Relaxed point defects in MoS4B2 (P-6)

Each is one defect in a periodic cell, named by the atoms that it adds and removes. Nearby atoms may have rearranged, and its site needn't be the most stable one. Unless it was free, the lattice is the bulk crystal's, which may come from another functional.

B in place of one Mo atom (B43Mo20S84, charge -3), loosely relaxed in r2SCAN+rVV10:
147
Lattice="0 0 13.6068 12.2856 7.0931 0 0 14.1862 0" pbc="T T T"
Mo 6.995 6.083 0.003
Mo 1.202 8.115 0.017
Mo 6.431 9.118 0.012
Mo 3.53 10.159 0.029
Mo 8.767 11.15 0.025
Mo 5.856 12.174 0.046
Mo 11.13 13.186 0.022
Mo 8.206 14.185 0.031
Mo 10.545 16.226 0.04
Mo 7.624 17.248 0.022
Mo 9.947 19.288 0.045
Mo 0.005 0.019 0.137
Mo 9.355 8.123 0.051
Mo 11.656 10.181 0.083
Mo 0.596 11.168 0.07
Mo 2.931 13.191 0.134
Mo 5.342 15.206 0.077
S 2.727 3.133 0.924
S 0.065 4.747 1.591
S 8.173 4.751 1.603
S 5.193 5.692 1.554
S 2.364 6.68 1.562
S 7.576 7.755 1.595
S 4.672 8.756 1.58
S 1.776 9.794 1.617
S 9.908 9.82 1.634
S 7.013 10.796 1.598
S 9.378 12.839 1.607
S 6.48 13.843 1.637
S 11.733 14.868 1.599
S 8.781 15.884 1.612
S 5.82 16.952 1.572
S 11.105 17.914 1.625
S 0.491 1.714 1.729
S 10.506 6.775 1.66
S 4.116 11.813 1.652
S 1.172 12.854 1.679
S 3.614 14.822 1.716
S 0.582 3.041 5.089
S 3.51 4.049 5.069
S 6.444 5.066 5.081
S 1.164 6.077 5.091
S 9.361 6.075 5.1
S 4.098 7.093 5.083
S 7.019 8.108 5.105
S 1.756 9.111 5.108
S 9.947 9.109 5.105
S 4.682 10.132 5.098
S 7.613 11.146 5.107
S 2.345 12.153 5.099
S 10.535 12.155 5.097
S 5.265 13.164 5.092
S 0.001 14.18 5.092
S 8.194 14.181 5.093
S 2.917 15.195 5.094
S 11.112 15.2 5.107
S 5.854 16.198 5.085
S 8.779 17.227 5.095
S 11.709 18.239 5.111
B 2.336 2.698 5.923
B 5.269 3.709 5.905
B 0.001 4.722 5.936
B 2.925 5.74 5.914
B 5.848 6.749 5.927
B 0.583 7.761 5.938
B 8.774 7.762 5.939
B 3.514 8.776 5.934
B 11.705 8.776 5.932
B 6.434 9.796 5.938
B 1.176 10.804 5.942
B 9.366 10.802 5.938
B 4.096 11.818 5.937
B 7.019 12.834 5.936
B 1.752 13.843 5.935
B 9.943 13.842 5.937
B 4.674 14.853 5.924
B 7.608 15.869 5.928
B 10.53 16.889 5.939
B 8.191 18.912 5.933
B 11.118 19.929 5.94
B 2.34 2.701 7.646
B 5.271 3.71 7.628
B 2.927 5.739 7.64
B 4.676 14.855 7.649
B 0.001 4.723 7.659
B 5.848 6.748 7.653
B 0.584 7.759 7.662
B 8.774 7.761 7.662
B 3.514 8.775 7.66
B 11.706 8.777 7.659
B 6.434 9.795 7.662
B 1.175 10.804 7.666
B 9.366 10.803 7.662
B 4.096 11.819 7.661
B 7.02 12.834 7.661
B 1.754 13.844 7.661
B 9.943 13.842 7.662
B 7.607 15.87 7.654
B 10.529 16.888 7.663
B 8.19 18.911 7.656
B 11.117 19.928 7.666
S 0.59 3.039 8.498
S 3.525 4.053 8.457
S 6.436 5.058 8.486
S 1.175 6.07 8.494
S 9.358 6.074 8.503
S 4.097 7.085 8.493
S 7.016 8.103 8.492
S 1.758 9.109 8.497
S 9.949 9.111 8.495
S 4.681 10.132 8.501
S 7.612 11.145 8.495
S 2.345 12.156 8.504
S 10.536 12.155 8.502
S 5.264 13.171 8.499
S 0.003 14.184 8.506
S 8.191 14.185 8.501
S 2.925 15.201 8.491
S 11.113 15.197 8.495
S 5.849 16.208 8.476
S 8.774 17.225 8.498
S 11.707 18.238 8.499
S 2.937 3.793 11.772
S 8.216 4.748 12.048
S 5.286 5.782 11.963
S 2.336 6.81 11.971
S 4.679 8.814 12.028
S 12.239 11.82 12.029
S 5.899 16.864 12.037
S 10.582 6.796 12.092
S 7.625 7.774 12.052
S 1.756 9.844 12.07
S 9.948 9.8 12.065
S 7.009 10.819 12.054
S 4.078 11.892 12.082
S 9.363 12.845 12.051
S 1.183 12.891 12.143
S 6.446 13.853 12.058
S 11.714 14.886 12.061
S 8.801 15.883 12.061
S 11.128 17.931 12.087
S 0.704 1.763 12.212
S 3.468 14.995 12.212
B 2.434 2.301 12.803
Mo 4.698 4.063 13.497
Mo 1.74 5.087 13.501
Mo 4.091 7.092 13.576

B in place of one Mo atom (B43Mo20S84, charge -2, atomic moments summing to 0.8 μB), loosely relaxed in r2SCAN+rVV10:
147
Lattice="0 0 13.6068 12.2856 7.0931 0 0 14.1862 0" pbc="T T T"
Mo 7.007 6.085 0.005
Mo 1.193 8.122 0.018
Mo 6.429 9.119 0.018
Mo 3.518 10.15 0.036
Mo 8.764 11.158 0.027
Mo 5.861 12.173 0.047
Mo 11.126 13.194 0.022
Mo 8.21 14.192 0.031
Mo 10.548 16.234 0.043
Mo 7.626 17.249 0.023
Mo 12.274 7.135 0.138
Mo 9.353 8.124 0.051
Mo 11.646 10.195 0.056
Mo 0.596 11.186 0.08
Mo 2.961 13.194 0.135
Mo 5.355 15.217 0.052
Mo 9.95 19.285 0.051
S 2.7 3.059 0.863
S 5.198 5.682 1.541
S 2.354 6.674 1.549
S 0.053 4.747 1.59
S 8.175 4.754 1.609
S 7.576 7.76 1.602
S 4.673 8.751 1.587
S 1.776 9.798 1.623
S 9.911 9.827 1.633
S 7.016 10.799 1.606
S 9.377 12.845 1.611
S 6.481 13.853 1.635
S 11.732 14.873 1.604
S 8.784 15.89 1.615
S 5.825 16.947 1.575
S 11.11 17.922 1.635
S 0.501 1.725 1.687
S 10.496 6.78 1.663
S 4.131 11.805 1.656
S 1.183 12.874 1.689
S 3.615 14.838 1.679
S 0.582 3.04 5.092
S 3.51 4.048 5.069
S 6.445 5.065 5.082
S 1.164 6.077 5.091
S 9.363 6.074 5.102
S 4.098 7.093 5.083
S 7.02 8.108 5.107
S 1.756 9.111 5.111
S 9.947 9.109 5.108
S 4.682 10.133 5.101
S 7.613 11.145 5.109
S 2.346 12.152 5.104
S 10.535 12.154 5.099
S 5.265 13.163 5.096
S 0.001 14.18 5.097
S 8.194 14.18 5.095
S 2.918 15.193 5.097
S 11.112 15.2 5.109
S 5.854 16.197 5.087
S 8.78 17.226 5.097
S 11.71 18.239 5.115
B 2.336 2.697 5.922
B 5.27 3.708 5.904
B 0 4.722 5.936
B 2.924 5.74 5.913
B 5.848 6.749 5.927
B 0.583 7.761 5.94
B 8.775 7.761 5.942
B 3.514 8.776 5.937
B 11.705 8.775 5.936
B 6.434 9.795 5.941
B 1.176 10.804 5.946
B 9.366 10.802 5.941
B 4.096 11.817 5.942
B 7.019 12.834 5.938
B 1.752 13.842 5.939
B 9.943 13.841 5.939
B 4.675 14.852 5.928
B 7.608 15.869 5.93
B 10.53 16.888 5.942
B 8.192 18.911 5.934
B 11.118 19.928 5.944
B 2.341 2.701 7.646
B 5.27 3.71 7.628
B 2.927 5.739 7.639
B 0.001 4.723 7.66
B 5.848 6.748 7.654
B 0.584 7.759 7.665
B 8.774 7.761 7.666
B 3.514 8.774 7.663
B 11.706 8.776 7.663
B 6.434 9.794 7.666
B 1.176 10.803 7.671
B 9.366 10.803 7.665
B 4.096 11.818 7.667
B 7.02 12.834 7.665
B 1.753 13.843 7.666
B 9.943 13.841 7.665
B 4.677 14.854 7.653
B 7.607 15.869 7.656
B 10.529 16.887 7.667
B 8.19 18.91 7.658
B 11.117 19.928 7.669
S 0.591 3.039 8.499
S 3.525 4.053 8.456
S 6.436 5.057 8.486
S 1.176 6.069 8.495
S 9.359 6.073 8.506
S 4.097 7.084 8.493
S 7.016 8.102 8.495
S 1.759 9.108 8.501
S 9.949 9.111 8.498
S 4.681 10.131 8.505
S 7.612 11.145 8.498
S 2.345 12.156 8.509
S 10.536 12.155 8.504
S 5.265 13.171 8.502
S 0.003 14.184 8.51
S 8.191 14.185 8.504
S 2.925 15.202 8.492
S 11.113 15.196 8.498
S 5.848 16.209 8.478
S 8.774 17.225 8.501
S 11.706 18.237 8.502
S 2.936 3.787 11.763
S 5.286 5.771 11.977
S 2.33 6.803 11.986
S 4.676 8.809 12.036
S 12.229 11.834 12.018
S 5.914 16.872 12.021
S 8.221 4.753 12.051
S 10.576 6.8 12.096
S 7.62 7.779 12.054
S 9.932 9.804 12.059
S 1.753 9.855 12.077
S 7.007 10.82 12.055
S 4.085 11.884 12.089
S 9.362 12.85 12.05
S 6.456 13.851 12.053
S 11.714 14.894 12.06
S 8.807 15.89 12.061
S 11.14 17.942 12.09
S 0.675 1.759 12.173
S 1.195 12.915 12.158
S 3.491 14.976 12.175
B 2.421 2.261 12.738
Mo 4.696 4.032 13.496
Mo 1.722 5.061 13.505
Mo 4.086 7.085 13.58

B in place of one S atom (B43Mo21S83, charge +1), loosely relaxed in r2SCAN+rVV10:
147
Lattice="0 0 13.6068 12.2856 7.0931 0 0 14.1862 0" pbc="T T T"
Mo 4.678 4.051 0.017
Mo 7.012 6.075 0.043
Mo 4.079 7.096 0.025
Mo 1.164 8.118 0.002
Mo 9.364 8.127 0.035
Mo 6.437 9.109 0.04
Mo 3.522 10.135 0.03
Mo 0.574 11.143 0.026
Mo 8.764 11.163 0.007
Mo 5.848 12.163 0.024
Mo 2.923 13.163 0.024
Mo 0.008 14.184 0.022
Mo 8.188 14.182 0.006
Mo 5.275 15.201 0.02
Mo 10.531 16.206 0.011
Mo 7.615 17.229 0.028
Mo 9.945 19.262 0.037
B 12.251 11.886 0.966
S 0.589 1.719 1.594
S 2.885 3.704 1.585
S 5.246 5.737 1.609
S 2.294 6.716 1.568
S 10.538 6.766 1.612
S 7.618 7.768 1.616
S 4.671 8.771 1.615
S 1.751 9.793 1.592
S 9.993 9.851 1.579
S 7.022 10.811 1.598
S 4.097 11.825 1.614
S 1.167 12.835 1.607
S 9.381 12.831 1.589
S 6.443 13.849 1.601
S 11.707 14.823 1.576
S 3.505 14.866 1.582
S 8.778 15.861 1.596
S 5.846 16.89 1.597
S 11.107 17.886 1.602
S 8.189 18.912 1.619
S 0.003 0.002 5.1
S 0.586 3.047 5.099
S 3.515 4.056 5.106
S 6.439 5.066 5.104
S 1.166 6.078 5.101
S 9.36 6.079 5.104
S 4.095 7.095 5.101
S 7.017 8.112 5.114
S 1.756 9.116 5.112
S 9.947 9.117 5.108
S 4.681 10.138 5.108
S 7.611 11.151 5.112
S 2.345 12.16 5.106
S 10.536 12.16 5.099
S 5.264 13.173 5.105
S 8.191 14.187 5.099
S 2.922 15.203 5.109
S 11.112 15.204 5.109
S 5.851 16.208 5.11
S 8.776 17.23 5.103
S 11.708 18.243 5.112
B 2.338 2.706 5.937
B 5.267 3.714 5.935
B 8.191 4.728 5.935
B 2.923 5.744 5.933
B 5.847 6.754 5.933
B 0.581 7.766 5.937
B 8.774 7.767 5.933
B 3.512 8.782 5.936
B 11.705 8.783 5.933
B 6.434 9.801 5.938
B 1.175 10.809 5.938
B 9.365 10.81 5.935
B 4.096 11.824 5.94
B 12.284 11.822 5.94
B 7.019 12.84 5.938
B 1.754 13.849 5.937
B 9.942 13.847 5.935
B 4.676 14.859 5.94
B 7.607 15.873 5.937
B 10.529 16.892 5.936
B 11.117 19.932 5.934
B 2.337 2.706 7.664
B 5.267 3.714 7.666
B -0.001 4.729 7.666
B 8.19 4.729 7.667
B 2.923 5.745 7.664
B 5.847 6.754 7.668
B 0.581 7.765 7.667
B 8.775 7.768 7.666
B 3.512 8.781 7.67
B 11.704 8.782 7.665
B 6.435 9.8 7.67
B 1.174 10.809 7.669
B 9.364 10.809 7.666
B 4.095 11.823 7.67
B 7.019 12.839 7.669
B 1.753 13.849 7.668
B 9.942 13.846 7.665
B 4.676 14.86 7.668
B 7.607 15.874 7.667
B 10.528 16.892 7.666
B 11.117 19.932 7.667
S 0.001 0.002 8.501
S 0.585 3.044 8.501
S 3.514 4.058 8.491
S 6.438 5.066 8.498
S 1.169 6.079 8.501
S 9.36 6.08 8.497
S 4.095 7.093 8.5
S 7.019 8.11 8.491
S 1.755 9.116 8.495
S 9.948 9.117 8.491
S 4.681 10.136 8.501
S 7.612 11.15 8.496
S 2.343 12.16 8.502
S 10.534 12.16 8.502
S 5.264 13.173 8.504
S 8.191 14.188 8.504
S 2.921 15.205 8.497
S 11.111 15.203 8.492
S 5.851 16.21 8.495
S 8.776 17.23 8.5
S 11.706 18.243 8.493
S 0.6 1.646 11.991
S 2.96 3.676 11.991
S 0.002 4.722 11.992
S 2.352 6.77 12.021
S 9.929 9.789 12.031
S 4.096 11.817 12.047
S 1.165 12.826 12.05
S 9.303 12.825 11.985
S 6.427 13.848 12.041
S 3.523 14.844 12.05
S 11.717 14.9 12.002
S 8.769 15.878 12.042
S 8.188 4.737 12.061
S 5.266 5.746 12.057
S 10.527 6.762 12.061
S 7.609 7.759 12.072
S 4.686 8.776 12.058
S 1.765 9.814 12.056
S 6.999 10.792 12.055
S 5.86 16.895 12.054
S 11.1 17.914 12.054
Mo 11.066 13.199 13.547
Mo 2.328 2.026 13.599
Mo 1.803 5.019 13.558
Mo 11.73 10.087 13.571

S in place of one Mo atom (B42Mo20S85, charge -2), loosely relaxed in r2SCAN+rVV10:
147
Lattice="0 0 13.6068 12.2856 7.0931 0 0 14.1862 0" pbc="T T T"
Mo 0.004 0.01 0.003
Mo 2.332 2.014 0
Mo 4.675 4.055 0.001
Mo 1.804 5.12 0.002
Mo 6.998 6.086 0.002
Mo 4.088 7.1 0.002
Mo 1.185 8.124 0.002
Mo 9.313 8.059 0
Mo 6.428 9.109 0.002
Mo 3.521 10.131 0.001
S 11.264 10.637 0.005
Mo 8.731 11.127 0.002
Mo 0.588 11.151 0.001
Mo 5.843 12.163 0.002
Mo 2.943 13.155 0.001
Mo 11.135 13.203 0.002
Mo 8.187 14.183 0.001
Mo 5.275 15.192 0
Mo 10.527 16.21 0.002
Mo 7.603 17.232 0.001
Mo 9.933 19.246 0.002
S 0.625 1.644 1.633
S 2.91 3.696 1.563
S 8.177 4.732 1.586
S 0.042 4.752 1.607
S 5.248 5.738 1.589
S 2.349 6.781 1.608
S 10.542 6.755 1.569
S 7.585 7.756 1.602
S 4.675 8.776 1.587
S 1.76 9.814 1.58
S 9.923 9.765 1.594
S 6.997 10.801 1.584
S 4.099 11.813 1.595
S 1.172 12.838 1.577
S 9.36 12.834 1.592
S 6.44 13.846 1.587
S 3.519 14.847 1.574
S 11.711 14.879 1.578
S 8.769 15.874 1.579
S 5.845 16.892 1.579
S 11.106 17.904 1.577
S 0.586 3.043 5.097
S 3.517 4.055 5.109
S 6.44 5.066 5.102
S 1.169 6.076 5.103
S 9.36 6.078 5.102
S 4.097 7.093 5.1
S 7.017 8.11 5.112
S 1.756 9.114 5.11
S 9.948 9.114 5.108
S 4.681 10.136 5.103
S 7.612 11.149 5.11
S 2.344 12.159 5.102
S 10.535 12.157 5.102
S 5.264 13.171 5.103
S 0.001 14.185 5.096
S 8.192 14.186 5.101
S 2.922 15.202 5.106
S 11.112 15.201 5.11
S 5.851 16.207 5.11
S 8.776 17.229 5.102
S 11.707 18.242 5.109
B 2.337 2.704 5.941
B 5.268 3.715 5.942
B 0.001 4.724 5.942
B 8.191 4.73 5.942
B 2.926 5.743 5.941
B 5.848 6.753 5.941
B 0.583 7.763 5.942
B 8.775 7.766 5.942
B 3.513 8.779 5.941
B 11.707 8.779 5.94
B 6.433 9.799 5.942
B 1.175 10.808 5.942
B 9.366 10.806 5.942
B 4.094 11.821 5.942
B 7.019 12.837 5.941
B 1.751 13.848 5.94
B 9.943 13.844 5.941
B 4.675 14.858 5.942
B 7.607 15.873 5.941
B 10.53 16.892 5.942
B 11.117 19.932 5.941
B 2.337 2.704 7.666
B 5.268 3.715 7.666
B 0.001 4.724 7.665
B 8.191 4.73 7.666
B 2.926 5.743 7.667
B 5.848 6.753 7.667
B 0.583 7.763 7.666
B 8.774 7.766 7.666
B 3.513 8.779 7.667
B 11.707 8.779 7.668
B 6.433 9.799 7.666
B 1.174 10.808 7.666
B 9.366 10.806 7.666
B 4.094 11.821 7.666
B 7.019 12.837 7.667
B 1.751 13.848 7.668
B 9.943 13.844 7.667
B 4.675 14.858 7.665
B 7.607 15.873 7.667
B 10.53 16.892 7.666
B 11.117 19.932 7.666
S 0.586 3.043 8.51
S 3.517 4.055 8.499
S 6.44 5.066 8.506
S 1.169 6.076 8.504
S 9.36 6.078 8.506
S 4.097 7.093 8.508
S 7.017 8.11 8.496
S 1.756 9.114 8.498
S 9.948 9.114 8.5
S 4.681 10.136 8.505
S 7.612 11.149 8.498
S 2.344 12.159 8.506
S 10.535 12.158 8.506
S 5.264 13.171 8.505
S 0.001 14.185 8.512
S 8.192 14.186 8.507
S 2.922 15.203 8.501
S 11.112 15.201 8.497
S 5.851 16.207 8.498
S 8.776 17.229 8.505
S 11.707 18.242 8.498
S 0.622 1.643 11.976
S 2.908 3.696 12.046
S 8.177 4.733 12.024
S 0.042 4.752 12.005
S 5.248 5.739 12.021
S 2.349 6.781 12.001
S 10.542 6.754 12.039
S 7.586 7.756 12.009
S 4.675 8.776 12.022
S 1.76 9.814 12.028
S 9.923 9.766 12.016
S 6.997 10.8 12.026
S 4.099 11.813 12.014
S 1.172 12.838 12.032
S 9.359 12.833 12.018
S 6.44 13.846 12.022
S 3.519 14.848 12.035
S 11.711 14.877 12.031
S 8.769 15.874 12.03
S 5.845 16.892 12.03
S 11.105 17.904 12.032

S in place of one Mo atom (B42Mo20S85, charge -1, atomic moments summing to 0.8 μB), loosely relaxed in r2SCAN+rVV10:
147
Lattice="0 0 13.6068 12.2856 7.0931 0 0 14.1862 0" pbc="T T T"
Mo 2.341 1.988 0.001
Mo 4.668 4.048 0.001
Mo 1.796 5.109 0.001
Mo 7 6.076 0.001
Mo 4.088 7.102 0.001
Mo 1.175 8.12 0.001
Mo 9.323 8.064 0.001
Mo 6.425 9.115 0.001
Mo 3.515 10.13 0.001
S 11.243 10.66 0.001
Mo 0.587 11.142 0.001
Mo 8.721 11.14 0.001
Mo 5.846 12.156 0.001
Mo 2.938 13.15 0.001
Mo 11.13 13.219 0.001
Mo 0.017 14.174 0.001
Mo 8.188 14.188 0.001
Mo 5.279 15.189 0.001
Mo 10.526 16.222 0.001
Mo 7.602 17.23 0.001
Mo 9.941 19.255 0.001
S 0.622 1.642 1.583
S 2.903 3.693 1.566
S 8.184 4.733 1.584
S 0.037 4.774 1.604
S 5.248 5.737 1.584
S 2.349 6.782 1.602
S 10.545 6.761 1.576
S 7.585 7.755 1.591
S 4.677 8.778 1.589
S 1.759 9.808 1.583
S 9.906 9.771 1.589
S 6.995 10.802 1.587
S 4.099 11.813 1.592
S 1.176 12.824 1.583
S 9.356 12.838 1.59
S 6.442 13.845 1.587
S 3.53 14.839 1.578
S 11.706 14.885 1.582
S 8.771 15.876 1.582
S 5.845 16.892 1.578
S 11.108 17.907 1.581
S 0.587 3.042 5.099
S 3.517 4.055 5.109
S 6.441 5.065 5.102
S 1.17 6.076 5.103
S 9.361 6.078 5.102
S 4.097 7.093 5.1
S 7.018 8.109 5.111
S 1.757 9.114 5.11
S 9.948 9.114 5.108
S 4.681 10.136 5.103
S 7.612 11.149 5.11
S 2.345 12.158 5.102
S 10.536 12.157 5.102
S 5.265 13.171 5.103
S 0.002 14.185 5.097
S 8.192 14.186 5.101
S 2.923 15.202 5.107
S 11.113 15.201 5.111
S 5.852 16.207 5.11
S 8.777 17.229 5.103
S 11.708 18.242 5.11
B 2.338 2.704 5.941
B 5.269 3.714 5.942
B 0.002 4.725 5.942
B 8.191 4.729 5.942
B 2.926 5.743 5.94
B 5.849 6.752 5.941
B 0.583 7.763 5.942
B 8.775 7.765 5.941
B 3.513 8.779 5.941
B 11.706 8.779 5.94
B 6.434 9.798 5.942
B 1.175 10.808 5.942
B 9.366 10.806 5.941
B 4.095 11.821 5.942
B 7.02 12.837 5.941
B 1.752 13.847 5.94
B 9.944 13.844 5.941
B 4.676 14.858 5.942
B 7.608 15.873 5.941
B 10.53 16.892 5.942
B 11.117 19.932 5.941
B 2.338 2.704 7.667
B 5.269 3.714 7.666
B 0.002 4.725 7.666
B 8.191 4.729 7.667
B 2.926 5.743 7.667
B 5.848 6.752 7.667
B 0.583 7.763 7.666
B 8.775 7.765 7.667
B 3.513 8.779 7.667
B 11.706 8.779 7.668
B 6.434 9.798 7.666
B 1.175 10.808 7.666
B 9.366 10.806 7.666
B 4.095 11.821 7.666
B 7.02 12.837 7.667
B 1.752 13.847 7.668
B 9.944 13.844 7.667
B 4.676 14.858 7.666
B 7.608 15.873 7.667
B 10.53 16.892 7.666
B 11.117 19.932 7.667
S 0.587 3.042 8.509
S 3.517 4.055 8.499
S 6.44 5.065 8.506
S 1.17 6.076 8.505
S 9.36 6.078 8.506
S 4.097 7.093 8.508
S 7.018 8.109 8.497
S 1.757 9.114 8.498
S 9.948 9.114 8.5
S 4.681 10.136 8.505
S 7.612 11.149 8.498
S 2.345 12.158 8.506
S 10.536 12.157 8.505
S 5.264 13.171 8.505
S 0.002 14.185 8.511
S 8.192 14.186 8.507
S 2.922 15.202 8.501
S 11.113 15.201 8.497
S 5.852 16.207 8.498
S 8.777 17.229 8.505
S 11.707 18.242 8.498
S 0.622 1.642 12.026
S 2.903 3.693 12.043
S 8.184 4.733 12.026
S 0.037 4.774 12.006
S 5.247 5.737 12.025
S 2.349 6.782 12.008
S 10.545 6.761 12.034
S 7.585 7.755 12.018
S 4.677 8.778 12.02
S 1.759 9.808 12.027
S 9.906 9.771 12.019
S 6.995 10.802 12.022
S 4.099 11.813 12.018
S 1.176 12.824 12.026
S 9.356 12.838 12.019
S 6.442 13.845 12.022
S 3.53 14.839 12.031
S 11.706 14.885 12.027
S 8.771 15.876 12.027
S 5.845 16.892 12.031
S 11.108 17.907 12.028

S in place of one B atom (B41Mo21S85, charge +1), loosely relaxed in r2SCAN+rVV10:
147
Lattice="0 0 13.6068 12.2856 7.0931 0 0 14.1862 0" pbc="T T T"
Mo 2.341 2.022 0.007
Mo 4.674 4.055 0.005
Mo 1.747 5.075 0.009
Mo 7.018 6.081 0
Mo 4.097 7.097 0.002
Mo 1.175 8.111 0
Mo 9.36 8.113 0.003
Mo 11.705 10.131 0.005
Mo 8.771 11.148 0.005
Mo 5.847 12.163 0.001
Mo 2.922 13.168 -0.001
Mo 11.11 13.169 0.005
Mo 0 14.183 0.002
Mo 8.189 14.184 0.005
Mo 5.27 15.202 0.005
Mo 10.528 16.203 0.001
Mo 7.613 17.229 0.003
Mo 9.942 19.259 0
S 0.582 1.681 1.587
S 2.915 3.713 1.583
S 8.189 4.732 1.584
S 5.261 5.744 1.583
S 2.343 6.762 1.588
S 10.53 6.759 1.582
S 7.605 7.766 1.579
S 4.677 8.791 1.568
S 1.758 9.808 1.568
S 9.943 9.802 1.585
S 7.011 10.806 1.582
S 4.092 11.822 1.582
S 12.278 11.82 1.59
S 1.163 12.833 1.58
S 9.354 12.837 1.591
S 6.435 13.85 1.587
S 3.514 14.853 1.581
S 11.708 14.859 1.579
S 8.775 15.872 1.587
S 5.851 16.896 1.582
S 11.106 17.899 1.572
S 4.493 7.445 4.783
S 0.803 6.049 4.974
S 1.764 9.072 5.045
S 0.574 3.032 5.121
S 3.529 3.95 5.099
S 6.46 5.084 5.085
S 9.38 6.085 5.109
S 7.157 8.15 5.121
S 9.981 9.122 5.136
S 4.699 10.224 5.085
S 7.599 11.161 5.122
S 10.442 12.123 5.128
S 2.349 12.159 5.091
S 5.264 13.209 5.116
S 0.001 14.182 5.109
S 8.173 14.196 5.111
S 2.916 15.195 5.127
S 11.062 15.215 5.101
S 5.849 16.223 5.12
S 8.774 17.24 5.1
S 11.708 18.235 5.095
B 3.592 8.807 5.832
B 8.203 4.739 5.935
S 2.877 5.761 5.926
B 5.944 6.836 5.872
B 0.524 7.761 5.896
B 6.451 9.819 5.933
B 1.181 10.782 5.903
B 4.104 11.863 5.945
B 1.738 13.825 5.948
B 10.515 16.906 5.938
B 11.123 19.919 5.944
B 2.308 2.661 5.979
B 5.32 3.727 5.96
B 8.847 7.787 5.971
B 11.709 8.771 5.965
B 9.318 10.789 5.975
B 12.166 11.782 5.956
B 7.011 12.851 5.959
B 9.908 13.844 5.952
B 4.679 14.873 5.965
B 7.617 15.886 5.951
B 5.88 6.766 7.606
B 0.57 7.759 7.626
B 3.525 8.77 7.572
B 1.179 10.789 7.629
B 2.322 2.674 7.702
B 5.294 3.716 7.682
B 8.802 7.762 7.69
B 11.7 8.764 7.693
B 6.435 9.801 7.657
B 9.34 10.794 7.698
B 4.091 11.829 7.665
B 12.237 11.794 7.681
B 7.014 12.842 7.685
B 1.745 13.826 7.675
B 9.928 13.844 7.677
B 4.677 14.86 7.688
B 7.614 15.878 7.677
B 10.53 16.894 7.661
B 8.205 18.916 7.662
B 11.123 19.917 7.671
B 2.907 5.663 7.858
S 4.107 7.083 8.443
S 1.774 9.087 8.429
S 0.573 3.035 8.529
S 6.449 5.087 8.485
S 1.133 6.063 8.506
S 9.371 6.065 8.518
S 7.018 8.109 8.489
S 9.949 9.11 8.535
S 4.67 10.113 8.472
S 7.591 11.147 8.519
S 2.338 12.135 8.497
S 10.509 12.156 8.53
S 5.259 13.171 8.525
S 0.001 14.17 8.523
S 8.187 14.193 8.524
S 2.914 15.181 8.519
S 11.117 15.197 8.486
S 5.859 16.213 8.514
S 8.782 17.233 8.51
S 11.723 18.224 8.486
S 3.53 4.002 8.553
S 0.583 1.684 12.03
S 2.911 3.714 12.04
S 8.187 4.729 12.024
S 5.257 5.742 12.024
S 2.341 6.755 12.026
S 10.531 6.76 12.028
S 7.61 7.764 12.028
S 4.679 8.776 12.017
S 1.752 9.8 12.021
S 9.946 9.805 12.035
S 7.014 10.808 12.029
S 4.095 11.826 12.014
S 12.283 11.822 12.029
S 1.163 12.837 12.022
S 9.354 12.837 12.028
S 6.436 13.853 12.026
S 3.514 14.859 12.035
S 11.706 14.855 12.033
S 8.773 15.87 12.026
S 5.848 16.897 12.037
S 11.102 17.897 12.03
Mo 6.434 9.121 13.603
Mo 3.514 10.143 13.595
Mo 0.577 11.146 13.601
